Relaxed structures: P63/mmc NbSe2(0001) on Fm-3m LaTe(100)

12 cells of NbSe2(0001) on 6 of LaTe(100), with [11-20] along [01-3]; the film is strained by +3.7% and −3.1% in the plane and +0.1% along its normal. The learned potential PET-MAD placed the film on the substrate, for up to three pairs of terminations. DFT then relaxed up to 6 Å on each side of the interface, with the rest of the substrate held and the rest of the film rigid, and the same atoms of each slab alone.

The interface (24 La, 24 Nb, 48 Se and 24 Te atoms), relaxed in r2SCAN+rVV10:
120
Lattice="4.5725 9.1449 0 -9.1449 9.1449 0 0 0 35.84" pbc="T T F"
Te -4.557 4.565 6.612
Te 0.015 4.565 6.612
Te -9.13 9.137 6.612
Te -4.557 9.137 6.612
Te 0.015 9.137 6.612
Te -4.557 13.71 6.612
La -2.271 2.28 7.024
La -6.843 6.853 7.024
La -2.271 6.853 7.024
La 2.302 6.853 7.024
La -6.843 11.425 7.024
La -2.271 11.425 7.024
La -4.565 4.566 9.944
La 0.008 4.566 9.944
La -9.137 9.139 9.944
La -4.565 9.139 9.944
La 0.008 9.139 9.944
La -4.565 13.711 9.944
Te -2.278 2.281 10.099
Te -6.85 6.853 10.099
Te -2.278 6.853 10.099
Te 2.295 6.853 10.099
Te -6.85 11.426 10.099
Te -2.278 11.426 10.099
La -6.843 6.859 13.235
La -6.829 11.434 13.239
La -2.282 11.436 13.215
La 2.271 11.427 13.214
La -2.273 6.839 13.271
La 2.273 6.838 13.276
Te -4.561 13.727 13.346
Te 0.004 4.544 13.354
Te -4.569 4.572 13.365
Te -4.546 9.139 13.358
Te -0.008 9.136 13.365
Te -4.572 18.287 13.353
Te -2.238 6.751 16.439
Te -6.757 6.98 16.398
Te -6.733 11.373 16.397
Te 2.166 11.355 16.371
Te -2.289 11.562 16.359
Te 2.194 6.832 16.457
La 4.544 9.11 16.768
La -0.169 9.195 17.382
La -4.335 9.274 17.365
La -0.045 13.733 17.368
La -0.002 4.19 17.556
La -4.497 13.876 17.612
Se -2.198 8.815 19.607
Se -4.153 11.771 19.614
Se -0.588 11.83 19.596
Se -2.517 14.807 19.639
Se -1.722 2.837 19.717
Se -3.668 5.843 19.742
Se -7.584 11.933 19.737
Se -4.47 17.981 19.692
Se -0.271 5.92 19.786
Se -5.722 8.773 19.76
Se 1.345 8.838 19.753
Se -6.054 14.928 19.771
Nb -3.951 9.825 21.345
Nb -0.5 9.863 21.332
Nb -2.407 12.803 21.307
Nb -3.548 3.772 21.354
Nb -0.104 3.838 21.442
Nb -5.486 6.755 21.386
Nb -2.038 6.867 21.424
Nb -7.392 9.897 21.397
Nb 2.956 9.939 21.396
Nb -5.843 12.879 21.381
Nb -4.279 15.911 21.353
Nb 1.426 6.857 21.464
Se -1.812 2.791 23.035
Se -3.72 5.774 23.028
Se -5.631 8.8 23.008
Se -2.188 8.877 23.008
Se 1.258 8.908 23.033
Se -4.076 11.826 22.982
Se -0.657 11.861 22.97
Se -2.57 14.823 22.985
Se -5.947 14.909 23.035
Se -4.471 17.95 22.995
Se -0.285 5.853 23.082
Se -7.508 11.892 23.055
Se -0.117 1.662 26.04
Se -2.022 4.711 26.04
Se 1.407 4.711 26.04
Se -7.357 7.759 26.04
Se -3.928 7.759 26.04
Se -0.498 7.759 26.04
Se 2.931 7.759 26.04
Se -5.833 10.807 26.04
Se -2.403 10.807 26.04
Se 1.026 10.807 26.04
Se -4.309 13.856 26.04
Se -0.879 13.856 26.04
Nb -0.273 3.682 27.684
Nb -5.608 6.73 27.684
Nb -2.178 6.73 27.684
Nb 1.251 6.73 27.684
Nb -7.513 9.778 27.684
Nb -4.083 9.778 27.684
Nb -0.654 9.778 27.684
Nb 2.775 9.778 27.684
Nb -5.989 12.826 27.684
Nb -2.559 12.826 27.684
Nb 0.87 12.826 27.684
Nb -4.465 15.875 27.684
Se -0.121 1.664 29.348
Se -2.026 4.712 29.348
Se 1.403 4.712 29.348
Se -7.361 7.76 29.348
Se -3.932 7.76 29.348
Se -0.502 7.76 29.348
Se 2.927 7.76 29.348
Se -5.837 10.809 29.348
Se -2.407 10.809 29.348
Se 1.022 10.809 29.348
Se -4.313 13.857 29.348
Se -0.883 13.857 29.348

The strained slab of P63/mmc NbSe2(0001) alone (24 Nb and 48 Se atoms), relaxed in r2SCAN+rVV10:
72
Lattice="4.5725 9.1449 0 -9.1449 9.1449 0 0 0 23.04" pbc="T T F"
Se -1.843 2.702 6.746
Se -3.748 5.75 6.746
Se -0.318 5.75 6.746
Se -5.653 8.799 6.746
Se -2.224 8.799 6.746
Se 1.206 8.799 6.746
Se -7.558 11.847 6.746
Se -4.129 11.847 6.746
Se -0.7 11.847 6.746
Se -6.034 14.895 6.746
Se -2.605 14.895 6.746
Se -4.51 17.944 6.746
Nb -3.592 3.733 8.41
Nb -0.162 3.732 8.41
Nb -5.497 6.781 8.41
Nb -2.068 6.781 8.41
Nb 1.362 6.781 8.41
Nb -7.402 9.829 8.41
Nb -3.973 9.829 8.41
Nb -0.543 9.829 8.41
Nb 2.886 9.829 8.41
Nb -5.878 12.877 8.41
Nb -2.449 12.877 8.41
Nb -4.354 15.926 8.41
Se -1.843 2.704 10.052
Se -3.748 5.753 10.052
Se -0.318 5.753 10.052
Se -5.653 8.801 10.052
Se -2.224 8.801 10.052
Se 1.206 8.801 10.052
Se -7.558 11.849 10.052
Se -4.129 11.849 10.052
Se -0.699 11.849 10.052
Se -6.034 14.898 10.052
Se -2.605 14.898 10.052
Se -4.51 17.946 10.052
Se -0.084 1.661 12.986
Se -1.989 4.709 12.986
Se 1.44 4.709 12.986
Se -7.324 7.758 12.986
Se -3.894 7.758 12.986
Se -0.465 7.758 12.986
Se 2.965 7.758 12.986
Se -5.799 10.806 12.986
Se -2.37 10.806 12.986
Se 1.059 10.806 12.986
Se -4.275 13.854 12.986
Se -0.846 13.854 12.986
Nb -3.669 3.68 14.63
Nb -0.24 3.68 14.63
Nb -5.574 6.729 14.63
Nb -2.145 6.729 14.63
Nb 1.284 6.728 14.63
Nb -7.479 9.777 14.63
Nb -4.05 9.777 14.63
Nb -0.621 9.777 14.63
Nb 2.809 9.777 14.63
Nb -5.955 12.825 14.63
Nb -2.526 12.825 14.63
Nb -4.431 15.873 14.63
Se -0.088 1.662 16.294
Se -1.993 4.711 16.294
Se 1.436 4.711 16.294
Se -7.328 7.759 16.294
Se -3.898 7.759 16.294
Se -0.469 7.759 16.294
Se 2.961 7.759 16.294
Se -5.803 10.807 16.294
Se -2.374 10.807 16.294
Se 1.055 10.807 16.294
Se -4.279 13.856 16.294
Se -0.85 13.856 16.294
